Relaxed structures: In0.125Al0.5625Ga0.3125As/In0.5625Al0.4375As on InP(001)

Each layer is strained to the substrate's lattice, and an alloy is one quasirandom cell.

A superlattice of the two layers (Al25As48Ga6In17), relaxed in r2SCAN:
96
Lattice="8.3226 0 0 0 8.3226 0 0 0 34.3361" pbc="T T T"
Al 0.007 4.201 0.648
In 0.013 8.284 0.604
Al 4.155 4.198 0.664
Al 4.153 8.287 0.667
As 6.246 4.283 1.988
As 2.078 4.167 2.054
As 6.161 8.209 2.054
As 2.165 8.321 2.122
In 6.23 2.099 3.447
Al 2.094 2.094 3.456
Al 2.094 6.232 3.459
Ga 6.23 6.232 3.487
As 0.008 6.244 4.832
As 0.093 2.08 4.891
As 4.066 2.089 4.916
As 4.154 6.231 4.857
Ga 0.017 4.171 6.228
Al 4.147 4.169 6.231
Ga 0.016 8.314 6.233
Ga 4.146 8.311 6.239
As 6.245 0 7.595
As 2.094 4.172 7.599
As 6.233 4.163 7.568
As 2.079 8.315 7.627
Ga 6.233 2.095 8.95
Al 2.092 2.097 8.955
Al 2.091 6.229 8.951
Al 6.232 6.228 8.951
As 0.004 2.166 10.288
As 0.011 6.154 10.26
As 4.149 6.243 10.323
As 4.16 2.079 10.35
Al 0.019 4.175 11.711
Al 4.146 4.174 11.699
Al 4.145 8.307 11.709
In 0.026 8.309 11.753
As 6.238 4.243 13.013
As 2.089 4.156 13.112
As 6.125 8.237 13.133
As 2.211 0.003 13.232
Al 2.125 2.109 14.549
In 6.202 2.113 14.549
Al 2.119 6.21 14.527
Ga 6.201 6.206 14.498
As 8.307 6.248 15.796
As 0.102 2.065 15.924
As 4.175 6.128 15.934
As 4.06 2.185 16.063
In 8.315 4.196 17.417
Al 4.161 4.194 17.458
In 4.165 8.281 17.471
In 8.315 8.278 17.46
As 6.152 4.162 18.919
As 2.166 4.28 18.877
As 2.075 8.214 19.035
As 6.243 0.001 19.077
Al 6.229 6.193 20.349
In 2.09 2.135 20.392
Al 6.229 2.132 20.357
Al 2.091 6.192 20.39
As 4.173 6.136 21.727
As 8.309 6.124 21.709
As 4.282 2.181 21.839
As 8.201 2.188 21.82
Al 4.198 4.194 23.238
Al 8.284 4.192 23.235
In 4.201 8.286 23.235
In 8.276 8.284 23.235
As 2.081 4.167 24.531
As 2.086 0.005 24.736
As 6.24 4.278 24.654
As 6.229 8.22 24.861
In 2.102 2.147 26.214
In 6.225 2.143 26.214
In 2.1 6.186 26.216
Al 6.228 6.19 26.215
As 8.213 6.215 27.637
As 4.277 6.125 27.711
As 0 2.094 27.752
As 4.166 2.19 27.826
Al 4.201 4.193 29.233
In 4.203 8.286 29.229
In 8.276 8.281 29.246
In 8.278 4.192 29.28
As 2.199 4.276 30.643
As 6.115 4.163 30.791
As 2.084 8.218 30.753
As 6.233 0.002 30.897
In 2.121 2.12 32.147
Al 2.119 6.209 32.139
Al 6.198 2.115 32.197
Al 6.2 6.211 32.19
As 0.022 6.118 33.447
As 8.235 2.201 33.569
As 4.135 6.243 33.587
As 4.249 2.08 33.707
